Relaxed crystal structures

Ag2CuPO4 (P1), relaxed in r2SCAN:
{"group": "P1", "cell": {"a": 4.943, "b": 4.941, "c": 5.217, "alpha": 63.92, "beta": 63.77, "gamma": 84.57}, "sites": [["Ag", "1a", 0, 0, 0], ["Ag", "1a", 0.2493, 0.817, 0.4754], ["Cu", "1a", 0.3914, 0.6081, 0.032], ["P", "1a", 0.6972, 0.2441, 0.5153], ["O", "1a", 0.0062, 0.4254, 0.3734], ["O", "1a", 0.4409, 0.3694, 0.7192], ["O", "1a", 0.6313, 0.2416, 0.2531], ["O", "1a", 0.7284, 0.9109, 0.7309]]}

Ag16Cu8SbO4(PO4)7 (P1), relaxed in r2SCAN:
{"group": "P1", "cell": {"a": 9.949, "b": 9.912, "c": 10.515, "alpha": 64.08, "beta": 63.76, "gamma": 84.8}, "sites": [["Ag", "1a", 0, 0, 0], ["Ag", "1a", 0.4977, -0.0123, 0.0034], ["Ag", "1a", -0.0014, 0.4993, -0.0003], ["Ag", "1a", 0.5032, 0.5058, -0.0057], ["Ag", "1a", -0.011, -0.0103, 0.5113], ["Ag", "1a", 0.5078, -0.0029, 0.5077], ["Ag", "1a", 0.0003, 0.5029, 0.4981], ["Ag", "1a", 0.5015, 0.5012, 0.4993], ["Ag", "1a", 0.1215, 0.4189, 0.2267], ["Ag", "1a", 0.6263, 0.4076, 0.2472], ["Ag", "1a", 0.119, 0.9006, 0.242], ["Ag", "1a", 0.6332, 0.9088, 0.2297], ["Ag", "1a", 0.1265, 0.4064, 0.7381], ["Ag", "1a", 0.6191, 0.3989, 0.7477], ["Ag", "1a", 0.1212, 0.9052, 0.7421], ["Ag", "1a", 0.6253, 0.9057, 0.7395], ["Cu", "1a", 0.1933, 0.3022, 0.0134], ["Cu", "1a", 0.7068, 0.3106, 0.0107], ["Cu", "1a", 0.1949, 0.8031, 0.0155], ["Cu", "1a", 0.6949, 0.7988, 0.0193], ["Cu", "1a", 0.1855, 0.3022, 0.5256], ["Cu", "1a", 0.6937, 0.3034, 0.5192], ["Cu", "1a", 0.1994, 0.7982, 0.5201], ["Cu", "1a", 0.6971, 0.7993, 0.518], ["Sb", "1a", 0.3392, 0.124, 0.2663], ["P", "1a", 0.8492, 0.1188, 0.26], ["P", "1a", 0.3476, 0.6166, 0.2613], ["P", "1a", 0.8488, 0.6204, 0.2596], ["P", "1a", 0.3471, 0.1194, 0.7559], ["P", "1a", 0.8428, 0.1195, 0.7661], ["P", "1a", 0.3482, 0.618, 0.7597], ["P", "1a", 0.8497, 0.6229, 0.7541], ["O", "1a", 0.0028, 0.2117, 0.1848], ["O", "1a", 0.5172, 0.2484, 0.1875], ["O", "1a", 0.0047, 0.7086, 0.1873], ["O", "1a", 0.5056, 0.7005, 0.1899], ["O", "1a", -0.0059, 0.2128, 0.6989], ["O", "1a", 0.5004, 0.2115, 0.6842], ["O", "1a", -0.0003, 0.7227, 0.6766], ["O", "1a", 0.5026, 0.7085, 0.6868], ["O", "1a", 0.1776, 0.1956, 0.3916], ["O", "1a", 0.7239, 0.1801, 0.3639], ["O", "1a", 0.2236, 0.6856, 0.3578], ["O", "1a", 0.7233, 0.6861, 0.3579], ["O", "1a", 0.2189, 0.1821, 0.8558], ["O", "1a", 0.7135, 0.1778, 0.8711], ["O", "1a", 0.221, 0.6819, 0.8594], ["O", "1a", 0.7226, 0.6827, 0.8586], ["O", "1a", 0.3085, 0.1162, 0.1044], ["O", "1a", 0.8142, 0.1169, 0.1313], ["O", "1a", 0.315, 0.6168, 0.1303], ["O", "1a", 0.8163, 0.6178, 0.1296], ["O", "1a", 0.3139, 0.1156, 0.6269], ["O", "1a", 0.8099, 0.1197, 0.6357], ["O", "1a", 0.3137, 0.6123, 0.6324], ["O", "1a", 0.812, 0.6158, 0.6295], ["O", "1a", 0.3557, 0.451, 0.3738], ["O", "1a", 0.8611, 0.4549, 0.3695], ["O", "1a", 0.3813, 0.9304, 0.3867], ["O", "1a", 0.8651, 0.9527, 0.3664], ["O", "1a", 0.3626, 0.4526, 0.8686], ["O", "1a", 0.8748, 0.4608, 0.8572], ["O", "1a", 0.3629, 0.9539, 0.8637], ["O", "1a", 0.8606, 0.9529, 0.8698]]}

Ag16Cu7Rh(PO4)8 (P1), relaxed in r2SCAN:
{"group": "P1", "cell": {"a": 9.948, "b": 9.838, "c": 10.434, "alpha": 63.83, "beta": 64.43, "gamma": 84.57}, "sites": [["Ag", "1a", 0, 0, 0], ["Ag", "1a", 0.5028, -0.0107, -0.0046], ["Ag", "1a", -0.0065, 0.4922, 0.0033], ["Ag", "1a", 0.4964, 0.49, -0.0011], ["Ag", "1a", 0.0011, -0.0103, 0.4996], ["Ag", "1a", 0.4833, -0.035, 0.5146], ["Ag", "1a", -0.0015, 0.4875, 0.5005], ["Ag", "1a", 0.4955, 0.4805, 0.5058], ["Ag", "1a", 0.1173, 0.3971, 0.2403], ["Ag", "1a", 0.6115, 0.386, 0.2508], ["Ag", "1a", 0.1119, 0.8955, 0.2426], ["Ag", "1a", 0.6169, 0.8922, 0.2399], ["Ag", "1a", 0.1133, 0.3962, 0.7431], ["Ag", "1a", 0.6155, 0.3857, 0.7475], ["Ag", "1a", 0.1164, 0.8868, 0.7481], ["Ag", "1a", 0.6197, 0.8957, 0.7382], ["Rh", "1a", 0.1733, 0.271, 0.0324], ["Cu", "1a", 0.6891, 0.2894, 0.0237], ["Cu", "1a", 0.1816, 0.7881, 0.0235], ["Cu", "1a", 0.6891, 0.7859, 0.0208], ["Cu", "1a", 0.1897, 0.2886, 0.5231], ["Cu", "1a", 0.6906, 0.2849, 0.5229], ["Cu", "1a", 0.1889, 0.7874, 0.52], ["Cu", "1a", 0.6857, 0.7769, 0.5271], ["P", "1a", 0.3468, 0.1066, 0.2598], ["P", "1a", 0.8271, 0.0955, 0.2798], ["P", "1a", 0.3425, 0.6077, 0.2598], ["P", "1a", 0.8388, 0.6037, 0.2643], ["P", "1a", 0.3482, 0.1014, 0.7584], ["P", "1a", 0.8487, 0.103, 0.7629], ["P", "1a", 0.3444, 0.5997, 0.7606], ["P", "1a", 0.8435, 0.6053, 0.7612], ["O", "1a", 0.9729, 0.1915, 0.2241], ["O", "1a", 0.5006, 0.1938, 0.1918], ["O", "1a", -0.0072, 0.6943, 0.1902], ["O", "1a", 0.497, 0.6958, 0.1878], ["O", "1a", 0.0051, 0.1868, 0.6952], ["O", "1a", 0.5076, 0.1768, 0.6926], ["O", "1a", -0.0019, 0.6946, 0.6881], ["O", "1a", 0.4956, 0.6912, 0.6957], ["O", "1a", 0.2204, 0.1728, 0.356], ["O", "1a", 0.6947, 0.1522, 0.3817], ["O", "1a", 0.2172, 0.6755, 0.3561], ["O", "1a", 0.7134, 0.6695, 0.3624], ["O", "1a", 0.2289, 0.1789, 0.8474], ["O", "1a", 0.7253, 0.1712, 0.8602], ["O", "1a", 0.2178, 0.6613, 0.8633], ["O", "1a", 0.7185, 0.6735, 0.857], ["O", "1a", 0.3184, 0.1038, 0.126], ["O", "1a", 0.8064, 0.1019, 0.139], ["O", "1a", 0.3086, 0.6032, 0.1303], ["O", "1a", 0.8029, 0.598, 0.1364], ["O", "1a", 0.3131, 0.1018, 0.6281], ["O", "1a", 0.8165, 0.1039, 0.6306], ["O", "1a", 0.3126, 0.6051, 0.6261], ["O", "1a", 0.81, 0.5974, 0.6331], ["O", "1a", 0.3546, 0.4407, 0.3729], ["O", "1a", 0.8546, 0.4378, 0.3756], ["O", "1a", 0.3569, 0.938, 0.3698], ["O", "1a", 0.8503, 0.9291, 0.3798], ["O", "1a", 0.3645, 0.4321, 0.8618], ["O", "1a", 0.8563, 0.4394, 0.8755], ["O", "1a", 0.3506, 0.9332, 0.8756], ["O", "1a", 0.8587, 0.9347, 0.8747]]}

Ag32Cu15Ga2O4(PO4)15 (P1), relaxed in r2SCAN:
{"group": "P1", "cell": {"a": 10.462, "b": 11.916, "c": 13.354, "alpha": 90.48, "beta": 90.22, "gamma": 94.73}, "sites": [["Ag", "1a", 0, 0, 0], ["Ag", "1a", 0.5056, 0.0423, -0.0036], ["Ag", "1a", -0.0046, 0.5243, -0.0001], ["Ag", "1a", 0.5143, 0.5491, -0.0007], ["Ag", "1a", 0.0106, 0.0172, 0.4972], ["Ag", "1a", 0.5083, 0.0468, 0.4993], ["Ag", "1a", -0.008, 0.5512, 0.5098], ["Ag", "1a", 0.4987, 0.5469, 0.4993], ["Ag", "1a", 0.2347, 0.3889, 0.3332], ["Ag", "1a", 0.7499, 0.2738, 0.2555], ["Ag", "1a", 0.2497, 0.8194, 0.248], ["Ag", "1a", 0.7742, 0.7974, 0.255], ["Ag", "1a", 0.2497, 0.2798, 0.738], ["Ag", "1a", 0.7604, 0.2878, 0.7519], ["Ag", "1a", 0.2528, 0.7782, 0.748], ["Ag", "1a", 0.7489, 0.7932, 0.7499], ["Ag", "1a", -0.0089, 0.2917, 0.158], ["Ag", "1a", 0.5216, 0.3016, 0.147], ["Ag", "1a", 0.0257, 0.7385, 0.137], ["Ag", "1a", 0.511, 0.7985, 0.1485], ["Ag", "1a", 0.0062, 0.3227, 0.6334], ["Ag", "1a", 0.5113, 0.3149, 0.6405], ["Ag", "1a", 0.0149, 0.7999, 0.6396], ["Ag", "1a", 0.5109, 0.8124, 0.6416], ["Ag", "1a", 0.2614, 0.0445, 0.3989], ["Ag", "1a", 0.7683, 0.0311, 0.392], ["Ag", "1a", 0.2346, 0.6087, 0.3998], ["Ag", "1a", 0.7603, 0.5789, 0.3858], ["Ag", "1a", 0.2479, -0.0126, 0.8932], ["Ag", "1a", 0.7602, 0.0498, 0.8955], ["Ag", "1a", 0.2742, 0.567, 0.8865], ["Ag", "1a", 0.7608, 0.5351, 0.8927], ["Ga", "1a", 0.258, 0.2774, 0.0133], ["Cu", "1a", 0.7713, 0.2725, 0.0574], ["Cu", "1a", 0.2746, 0.784, 0.0552], ["Cu", "1a", 0.7729, 0.7679, 0.0639], ["Cu", "1a", 0.2738, 0.2833, 0.5516], ["Cu", "1a", 0.7622, 0.292, 0.5537], ["Cu", "1a", 0.2743, 0.7843, 0.5583], ["Cu", "1a", 0.7707, 0.791, 0.554], ["Cu", "1a", 0.0357, 0.0425, 0.3052], ["Cu", "1a", 0.5267, 0.0398, 0.3048], ["Cu", "1a", 0.0172, 0.5262, 0.3135], ["Cu", "1a", 0.5171, 0.5423, 0.3059], ["Cu", "1a", 0.0187, 0.0142, 0.8058], ["Cu", "1a", 0.5202, 0.0405, 0.8032], ["Cu", "1a", 0.0346, 0.5174, 0.8113], ["Cu", "1a", 0.5216, 0.5427, 0.8042], ["P", "1a", 0.4887, 0.2745, 0.3845], ["P", "1a", 0.9804, 0.2617, 0.3978], ["P", "1a", 0.5015, 0.7821, 0.3848], ["Ga", "1a", 1.0054, 0.7757, 0.389], ["P", "1a", 0.4997, 0.2801, 0.8828], ["P", "1a", 1.0104, 0.2629, 0.8829], ["P", "1a", 0.4975, 0.7823, 0.8878], ["P", "1a", 0.9878, 0.7621, 0.8834], ["P", "1a", 0.2506, 0.513, 0.1272], ["P", "1a", 0.7447, 0.5077, 0.1392], ["P", "1a", 0.2533, 1.0453, 0.1328], ["P", "1a", 0.7438, 1.0121, 0.1282], ["P", "1a", 0.2531, 0.5214, 0.6384], ["P", "1a", 0.7426, 0.5245, 0.6375], ["P", "1a", 0.2521, 1.0246, 0.6395], ["P", "1a", 0.7433, 1.029, 0.6412], ["O", "1a", 0.3124, 0.1608, 0.0864], ["O", "1a", 0.7826, 0.1215, 0.0687], ["O", "1a", 0.2756, 0.6181, 0.0584], ["O", "1a", 0.8003, 0.6231, 0.1011], ["O", "1a", 0.3059, 0.142, 0.6038], ["O", "1a", 0.7841, 0.1513, 0.6145], ["O", "1a", 0.3105, 0.6387, 0.6051], ["O", "1a", 0.7882, 0.6471, 0.614], ["O", "1a", 0.012, 0.3883, 0.378], ["O", "1a", 0.524, 0.3949, 0.349], ["O", "1a", 0.0823, 0.9037, 0.3339], ["O", "1a", 0.5612, 0.8976, 0.3497], ["O", "1a", 0.0491, 0.3649, 0.8158], ["O", "1a", 0.5511, 0.3976, 0.85], ["O", "1a", 0.0016, 0.8587, 0.8049], ["O", "1a", 0.5557, 0.8981, 0.8529], ["O", "1a", 0.0539, 0.2281, 0.4912], ["O", "1a", 0.5604, 0.2479, 0.4808], ["O", "1a", 0.0895, 0.7325, 0.5021], ["O", "1a", 0.563, 0.7455, 0.4824], ["O", "1a", 0.0851, 0.2763, 0.9862], ["O", "1a", 0.5597, 0.2454, 0.9805], ["O", "1a", 0.0585, 0.7988, 0.9809], ["O", "1a", 0.561, 0.7468, 0.985], ["O", "1a", 0.3171, 0.5309, 0.2279], ["O", "1a", 0.809, 0.4744, 0.2364], ["O", "1a", 0.3239, 1.0252, 0.2293], ["O", "1a", 0.82, 1.0062, 0.2249], ["O", "1a", 0.3206, 0.4865, 0.7353], ["O", "1a", 0.815, 0.4852, 0.7303], ["O", "1a", 0.3195, 0.9945, 0.7376], ["O", "1a", 0.8115, 0.9967, 0.7379], ["O", "1a", 0.3423, 0.2515, 0.3996], ["O", "1a", 0.8346, 0.2366, 0.4099], ["O", "1a", 0.3554, 0.7836, 0.3977], ["O", "1a", 0.8321, 0.7626, 0.4106], ["O", "1a", 0.3491, 0.2761, 0.8958], ["O", "1a", 0.8676, 0.252, 0.904], ["O", "1a", 0.3505, 0.7809, 0.9029], ["O", "1a", 0.8453, 0.728, 0.9017], ["O", "1a", 0.1066, 0.4782, 0.1366], ["O", "1a", 0.5976, 0.5023, 0.1503], ["O", "1a", 0.1092, 1.051, 0.1421], ["O", "1a", 0.5978, 0.9997, 0.1468], ["O", "1a", 0.1076, 0.5166, 0.6572], ["O", "1a", 0.5958, 0.5104, 0.6546], ["O", "1a", 0.1062, 1.016, 0.6534], ["O", "1a", 0.5961, 1.0097, 0.6536], ["O", "1a", 0.3152, 0.4139, 0.0703], ["O", "1a", 0.7798, 0.4272, 0.0506], ["O", "1a", 0.2859, 0.9504, 0.0551], ["O", "1a", 0.7813, 0.9221, 0.0496], ["O", "1a", 0.2822, 0.4419, 0.5487], ["O", "1a", 0.7752, 0.4521, 0.5436], ["O", "1a", 0.291, 0.944, 0.5537], ["O", "1a", 0.7851, 0.9533, 0.5525], ["O", "1a", 0.0264, 0.1994, 0.3027], ["O", "1a", 0.5312, 0.1981, 0.296], ["O", "1a", 0.0439, 0.6755, 0.2853], ["O", "1a", 0.5306, 0.6997, 0.2966], ["O", "1a", 0.0622, 0.1654, 0.8245], ["O", "1a", 0.5243, 0.2, 0.7943], ["O", "1a", 0.0572, 0.6697, 0.8283], ["O", "1a", 0.5251, 0.7007, 0.7991]]}

Ag2CuPO4 (P1), no spin, relaxed in r2SCAN:
{"group": "P1", "cell": {"a": 10.422, "b": 11.885, "c": 13.288, "alpha": 90.44, "beta": 89.44, "gamma": 96.05}, "sites": [["Ag", "1a", 0, 0, 0], ["Ag", "1a", 0.4947, 0.0158, 0.0003], ["Ag", "1a", -0.0153, 0.501, -0.0048], ["Ag", "1a", 0.4777, 0.5102, -0.0013], ["Ag", "1a", -0.0086, 0.0063, 0.4997], ["Ag", "1a", 0.4977, 0.0531, 0.5012], ["Ag", "1a", -0.0182, 0.5059, 0.497], ["Ag", "1a", 0.488, 0.5275, 0.4956], ["Ag", "1a", 0.2232, 0.2627, 0.2345], ["Ag", "1a", 0.7227, 0.2575, 0.2485], ["Ag", "1a", 0.2505, 0.756, 0.2461], ["Ag", "1a", 0.7476, 0.7624, 0.2481], ["Ag", "1a", 0.2361, 0.2601, 0.7445], ["Ag", "1a", 0.7292, 0.2701, 0.7489], ["Ag", "1a", 0.2385, 0.7603, 0.7447], ["Ag", "1a", 0.7397, 0.7769, 0.7489], ["Ag", "1a", -0.0246, 0.2755, 0.1451], ["Ag", "1a", 0.4848, 0.2983, 0.1315], ["Ag", "1a", 0.0061, 0.7576, 0.1459], ["Ag", "1a", 0.4976, 0.7733, 0.1409], ["Ag", "1a", -0.0069, 0.2836, 0.6319], ["Ag", "1a", 0.4919, 0.2842, 0.6408], ["Ag", "1a", -0.0015, 0.7837, 0.6339], ["Ag", "1a", 0.494, 0.789, 0.6461], ["Ag", "1a", 0.245, 0.0213, 0.397], ["Ag", "1a", 0.7454, 0.0333, 0.3889], ["Ag", "1a", 0.2439, 0.4968, 0.3908], ["Ag", "1a", 0.7371, 0.5317, 0.3873], ["Ag", "1a", 0.2431, 0.0116, 0.8957], ["Ag", "1a", 0.7496, 0.0174, 0.8962], ["Ag", "1a", 0.2423, 0.5299, 0.8862], ["Ag", "1a", 0.7376, 0.5214, 0.8937], ["Cu", "1a", 0.1765, 0.1993, 0.0282], ["Cu", "1a", 0.7462, 0.2523, 0.0536], ["Cu", "1a", 0.2594, 0.756, 0.0463], ["Cu", "1a", 0.768, 0.7525, 0.0543], ["Cu", "1a", 0.2556, 0.2565, 0.5513], ["Cu", "1a", 0.7497, 0.2735, 0.5501], ["Cu", "1a", 0.2622, 0.7585, 0.5527], ["Cu", "1a", 0.7547, 0.7715, 0.5531], ["Cu", "1a", 0.0067, 0.0018, 0.3051], ["Cu", "1a", 0.5079, 0.0203, 0.3069], ["Cu", "1a", 0.0019, 0.5039, 0.3035], ["Cu", "1a", 0.5016, 0.5294, 0.3002], ["Cu", "1a", 0.008, 0.0014, 0.8037], ["Cu", "1a", 0.5127, 0.0112, 0.8048], ["Cu", "1a", 0.0009, 0.5024, 0.8023], ["Cu", "1a", 0.4991, 0.511, 0.8044], ["P", "1a", 0.4596, 0.261, 0.3695], ["P", "1a", 0.9757, 0.2415, 0.3825], ["P", "1a", 0.4903, 0.7641, 0.3917], ["P", "1a", 0.983, 0.7417, 0.3876], ["P", "1a", 0.4714, 0.2446, 0.8847], ["P", "1a", 0.9749, 0.2484, 0.874], ["P", "1a", 0.485, 0.7514, 0.883], ["P", "1a", 0.9794, 0.7491, 0.8802], ["P", "1a", 0.2254, 0.5042, 0.1362], ["P", "1a", 0.7303, 0.4977, 0.1326], ["P", "1a", 0.2374, 0.9912, 0.1421], ["P", "1a", 0.7357, 0.9909, 0.1346], ["P", "1a", 0.2276, 0.5009, 0.6324], ["P", "1a", 0.7217, 0.506, 0.6352], ["P", "1a", 0.2375, 1.0012, 0.6354], ["P", "1a", 0.7303, 1.0085, 0.6323], ["O", "1a", 0.2771, 0.1164, 0.1107], ["O", "1a", 0.7851, 0.1101, 0.0961], ["O", "1a", 0.2506, 0.595, 0.05], ["O", "1a", 0.8053, 0.6079, 0.0921], ["O", "1a", 0.3018, 0.1162, 0.594], ["O", "1a", 0.7727, 0.1302, 0.5981], ["O", "1a", 0.296, 0.613, 0.592], ["O", "1a", 0.7693, 0.6281, 0.6084], ["O", "1a", 0.0313, 0.3584, 0.3426], ["O", "1a", 0.4801, 0.3742, 0.3115], ["O", "1a", 0.0379, 0.8603, 0.3534], ["O", "1a", 0.5451, 0.8841, 0.3616], ["O", "1a", -0.011, 0.347, 0.7972], ["O", "1a", 0.5175, 0.3658, 0.8502], ["O", "1a", -0.0007, 0.8464, 0.801], ["O", "1a", 0.5489, 0.8673, 0.8448], ["O", "1a", 0.0417, 0.2126, 0.4804], ["O", "1a", 0.539, 0.261, 0.4656], ["O", "1a", 0.0503, 0.708, 0.4837], ["O", "1a", 0.5567, 0.728, 0.4873], ["O", "1a", 0.0549, 0.2836, 0.9684], ["O", "1a", 0.5398, 0.2165, 0.9821], ["O", "1a", 0.0501, 0.7834, 0.9772], ["O", "1a", 0.5481, 0.717, 0.9802], ["O", "1a", 0.2862, 0.5562, 0.2333], ["O", "1a", 0.7911, 0.4593, 0.2297], ["O", "1a", 0.3072, 0.9638, 0.2384], ["O", "1a", 0.8057, 0.9629, 0.2307], ["O", "1a", 0.2905, 0.4647, 0.7299], ["O", "1a", 0.7892, 0.4702, 0.7301], ["O", "1a", 0.3027, 0.9694, 0.7326], ["O", "1a", 0.8004, 0.9814, 0.7283], ["O", "1a", 0.3142, 0.2312, 0.3918], ["O", "1a", 0.8281, 0.235, 0.3979], ["O", "1a", 0.3436, 0.7497, 0.4038], ["O", "1a", 0.8354, 0.7314, 0.4034], ["O", "1a", 0.3241, 0.2248, 0.8973], ["O", "1a", 0.8322, 0.2173, 0.8998], ["O", "1a", 0.3384, 0.7522, 0.8964], ["O", "1a", 0.8339, 0.7176, 0.8976], ["O", "1a", 0.0774, 0.477, 0.1494], ["O", "1a", 0.5865, 0.5113, 0.1482], ["O", "1a", 0.0899, 0.9686, 0.1545], ["O", "1a", 0.5884, 0.9773, 0.1511], ["O", "1a", 0.0824, 0.505, 0.6488], ["O", "1a", 0.5736, 0.486, 0.6488], ["O", "1a", 0.0918, 1.0043, 0.6514], ["O", "1a", 0.5823, 0.9892, 0.6471], ["O", "1a", 0.2876, 0.3982, 0.1023], ["O", "1a", 0.7472, 0.4101, 0.0452], ["O", "1a", 0.2842, 0.917, 0.0533], ["O", "1a", 0.772, 0.9107, 0.0462], ["O", "1a", 0.2504, 0.4139, 0.5453], ["O", "1a", 0.7603, 0.4326, 0.5421], ["O", "1a", 0.2624, 0.9164, 0.5484], ["O", "1a", 0.7704, 0.9315, 0.5431], ["O", "1a", 0.0083, 0.1594, 0.2953], ["O", "1a", 0.5053, 0.1759, 0.2891], ["O", "1a", 0.0151, 0.6621, 0.2978], ["O", "1a", 0.5305, 0.6873, 0.3009], ["O", "1a", 0.0358, 0.1551, 0.8142], ["O", "1a", 0.5154, 0.1691, 0.7956], ["O", "1a", 0.0425, 0.6541, 0.8233], ["O", "1a", 0.5129, 0.6687, 0.7946]]}

Ag15Cu8Hg(PO4)8 (P1), relaxed in r2SCAN:
{"group": "P1", "cell": {"a": 10.407, "b": 11.93, "c": 13.289, "alpha": 89.73, "beta": 90.14, "gamma": 96.8}, "sites": [["Ag", "1a", 0, 0, 0], ["Ag", "1a", 0.5039, 0.0027, 0.0048], ["Ag", "1a", 0.0074, 0.4985, 0.0019], ["Ag", "1a", 0.5026, 0.5068, 0.0065], ["Ag", "1a", 0.0028, 0.0068, 0.5013], ["Ag", "1a", 0.5056, -0.0044, 0.506], ["Ag", "1a", -0.001, 0.5039, 0.5032], ["Ag", "1a", 0.5012, 0.4956, 0.5004], ["Hg", "1a", 0.2608, 0.2309, 0.2457], ["Ag", "1a", 0.7545, 0.2542, 0.2547], ["Ag", "1a", 0.2532, 0.753, 0.2522], ["Ag", "1a", 0.7569, 0.7483, 0.2549], ["Ag", "1a", 0.2578, 0.2486, 0.7547], ["Ag", "1a", 0.7559, 0.2659, 0.7568], ["Ag", "1a", 0.2557, 0.7431, 0.7491], ["Ag", "1a", 0.7399, 0.7621, 0.7517], ["Ag", "1a", 1.0089, 0.2692, 0.1486], ["Ag", "1a", 0.5087, 0.2568, 0.1483], ["Ag", "1a", 0.006, 0.7668, 0.1438], ["Ag", "1a", 0.4993, 0.7829, 0.1438], ["Ag", "1a", 0.0127, 0.2649, 0.6478], ["Ag", "1a", 0.5114, 0.2693, 0.6496], ["Ag", "1a", -0.0036, 0.7658, 0.6472], ["Hg", "1a", 0.5034, 0.775, 0.6351], ["Ag", "1a", 0.2646, 0.0161, 0.3873], ["Ag", "1a", 0.7611, 0.0247, 0.3947], ["Ag", "1a", 0.2549, 0.5131, 0.3959], ["Ag", "1a", 0.7538, 0.533, 0.3931], ["Ag", "1a", 0.2604, 0.0081, 0.89], ["Ag", "1a", 0.7559, 0.0183, 0.8969], ["Ag", "1a", 0.2608, 0.5097, 0.8968], ["Ag", "1a", 0.7605, 0.5181, 0.9003], ["Cu", "1a", 0.2695, 0.239, 0.0528], ["Cu", "1a", 0.7759, 0.248, 0.0595], ["Cu", "1a", 0.2637, 0.7351, 0.0586], ["Cu", "1a", 0.7668, 0.7486, 0.0584], ["Cu", "1a", 0.2698, 0.2488, 0.5588], ["Cu", "1a", 0.7756, 0.2602, 0.5608], ["Cu", "1a", 0.2687, 0.7502, 0.5476], ["Cu", "1a", 0.7546, 0.7609, 0.5523], ["Cu", "1a", 0.0219, -0.0001, 0.3067], ["Cu", "1a", 0.5247, -0.0033, 0.3102], ["Cu", "1a", 0.0178, 0.5013, 0.3094], ["Cu", "1a", 0.5168, 0.4925, 0.3011], ["Cu", "1a", 0.0196, -0.0016, 0.8065], ["Cu", "1a", 0.5167, -0.0006, 0.8104], ["Cu", "1a", 0.0204, 0.499, 0.8064], ["Cu", "1a", 0.5266, 0.4993, 0.8127], ["P", "1a", 0.502, 0.2336, 0.3966], ["P", "1a", 0.9933, 0.2378, 0.3904], ["P", "1a", 0.5014, 0.7266, 0.3762], ["P", "1a", 1.0051, 0.7425, 0.3917], ["P", "1a", 0.4988, 0.2407, 0.8918], ["P", "1a", 0.9989, 0.2343, 0.8904], ["P", "1a", 0.4951, 0.7356, 0.8938], ["P", "1a", 0.9924, 0.7332, 0.8868], ["P", "1a", 0.2471, 0.4804, 0.1404], ["P", "1a", 0.7464, 0.4824, 0.14], ["P", "1a", 0.2427, 0.9773, 0.1264], ["P", "1a", 0.7503, 0.9864, 0.1406], ["P", "1a", 0.2414, 0.4822, 0.6389], ["P", "1a", 0.7451, 0.4964, 0.6396], ["P", "1a", 0.241, 0.9821, 0.6371], ["P", "1a", 0.7514, 1.0029, 0.6423], ["O", "1a", 0.2945, 0.0846, 0.0642], ["O", "1a", 0.8065, 0.1049, 0.105], ["O", "1a", 0.3021, 0.5958, 0.097], ["O", "1a", 0.7883, 0.6038, 0.1045], ["O", "1a", 0.2872, 0.1053, 0.6113], ["O", "1a", 0.8187, 0.1193, 0.6093], ["O", "1a", 0.2803, 0.6044, 0.6049], ["O", "1a", 0.7932, 0.6181, 0.6054], ["O", "1a", 0.0453, 0.3563, 0.3523], ["O", "1a", 0.5502, 0.354, 0.3617], ["O", "1a", 0.0638, 0.8587, 0.3514], ["O", "1a", 0.5496, 0.8488, 0.3447], ["O", "1a", 0.0457, 0.3553, 0.856], ["O", "1a", 0.5608, 0.3548, 0.8486], ["O", "1a", 0.0431, 0.8543, 0.8554], ["O", "1a", 0.5443, 0.8555, 0.8562], ["O", "1a", 0.0681, 0.206, 0.4837], ["O", "1a", 0.5698, 0.2021, 0.4935], ["O", "1a", 0.0763, 0.7106, 0.4877], ["O", "1a", 0.5831, 0.6885, 0.4635], ["O", "1a", 0.0682, 0.2045, 0.9873], ["O", "1a", 0.5691, 0.2085, 0.9874], ["O", "1a", 0.0572, 0.6984, 0.9843], ["O", "1a", 0.5625, 0.7102, 0.993], ["O", "1a", 0.3161, 0.4554, 0.2382], ["O", "1a", 0.8153, 0.4567, 0.2384], ["O", "1a", 0.3228, 0.9614, 0.2211], ["O", "1a", 0.8171, 0.9518, 0.2372], ["O", "1a", 0.3129, 0.4535, 0.7349], ["O", "1a", 0.8167, 0.4661, 0.7353], ["O", "1a", 0.3104, 0.9451, 0.7317], ["O", "1a", 0.8176, 0.9593, 0.736], ["O", "1a", 0.3531, 0.2169, 0.4113], ["O", "1a", 0.8462, 0.227, 0.4107], ["O", "1a", 0.3554, 0.7142, 0.4023], ["O", "1a", 0.8588, 0.7373, 0.4119], ["O", "1a", 0.3528, 0.241, 0.9108], ["O", "1a", 0.8505, 0.2166, 0.9054], ["O", "1a", 0.3467, 0.7173, 0.9052], ["O", "1a", 0.8438, 0.7178, 0.899], ["O", "1a", 0.0994, 0.4702, 0.1567], ["O", "1a", 0.5983, 0.458, 0.153], ["O", "1a", 0.0983, 0.975, 0.1529], ["O", "1a", 0.6026, 0.9786, 0.1565], ["O", "1a", 0.093, 0.4605, 0.654], ["O", "1a", 0.5975, 0.4786, 0.6562], ["O", "1a", 0.0927, 0.9611, 0.6519], ["O", "1a", 0.6066, 1.0059, 0.6609], ["O", "1a", 0.2784, 0.3989, 0.0535], ["O", "1a", 0.7886, 0.4068, 0.052], ["O", "1a", 0.2601, 0.8867, 0.0449], ["O", "1a", 0.7789, 0.9073, 0.051], ["O", "1a", 0.2807, 0.4078, 0.549], ["O", "1a", 0.7788, 0.4197, 0.5495], ["O", "1a", 0.2778, 0.9121, 0.543], ["O", "1a", 0.7713, 0.9228, 0.5502], ["O", "1a", 0.016, 0.1569, 0.3007], ["O", "1a", 0.537, 0.1556, 0.3077], ["O", "1a", 0.0279, 0.6599, 0.3034], ["O", "1a", 0.523, 0.6527, 0.2821], ["O", "1a", 0.0356, 0.1577, 0.8014], ["O", "1a", 0.518, 0.1568, 0.8042], ["O", "1a", 0.0316, 0.6584, 0.7969], ["O", "1a", 0.5356, 0.6558, 0.8091]]}
